Relaxed crystal structures

LiCaAs (Pnma), relaxed in HSE06:
{"group": "Pnma", "cell": {"a": 7.23, "b": 4.306, "c": 7.904}, "sites": [["Ca", "4c", 0.0146, 0.25, 0.197], ["Li", "4c", 0.1471, 0.25, 0.568], ["As", "4c", 0.2689, 0.25, 0.8967]]}

LiBeP (Pnma), relaxed in HSE06:
{"group": "Pnma", "cell": {"a": 6.245, "b": 3.638, "c": 6.485}, "sites": [["Li", "4c", 0.0153, 0.25, 0.1753], ["Be", "4c", 0.145, 0.25, 0.5712], ["P", "4c", 0.2833, 0.25, 0.8917]]}

LiAlC (Pnma), relaxed in HSE06:
{"group": "Pnma", "cell": {"a": 6.912, "b": 3.447, "c": 4.996}, "sites": [["Li", "4c", 0.0994, 0.25, 0.0454], ["Al", "4c", 0.1425, 0.25, 0.5395], ["C", "4c", 0.3669, 0.25, 0.8033]]}

NaAlC (Pnma), relaxed in HSE06:
{"group": "Pnma", "cell": {"a": 6.543, "b": 3.606, "c": 6.004}, "sites": [["Na", "4c", 0.0257, 0.25, 0.1432], ["Al", "4c", 0.1439, 0.25, 0.5783], ["C", "4c", 0.3214, 0.25, 0.8857]]}

LiBC (P63/mmc), relaxed in HSE06:
{"group": "P6_3/mmc", "cell": {"a": 2.732, "c": 6.993}, "sites": [["Li", "2a", 0, 0, 0], ["B", "2c", "1/3", "2/3", 0.25], ["C", "2d", "1/3", "2/3", 0.75]]}

LiSiB (Pnma), relaxed in HSE06:
{"group": "Pnma", "cell": {"a": 7.099, "b": 3.468, "c": 5.192}, "sites": [["Li", "4c", 0.104, 0.25, 0.0626], ["Si", "4c", 0.1478, 0.25, 0.5535], ["B", "4c", 0.3631, 0.25, 0.8279]]}

LiSiB (F-43m), relaxed in HSE06:
{"group": "F-43m", "cell": {"a": 4.974}, "sites": [["Si", "4a", 0, 0, 0], ["Li", "4b", 0.5, 0.5, 0.5], ["B", "4c", 0.25, 0.25, 0.25]]}

LiScC (Pnma), relaxed in HSE06:
{"group": "Pnma", "cell": {"a": 5.831, "b": 3.4, "c": 6.826}, "sites": [["Sc", "4c", 0.0383, 0.25, 0.1799], ["Li", "4c", 0.1352, 0.25, 0.5531], ["C", "4c", 0.2309, 0.25, 0.8812]]}
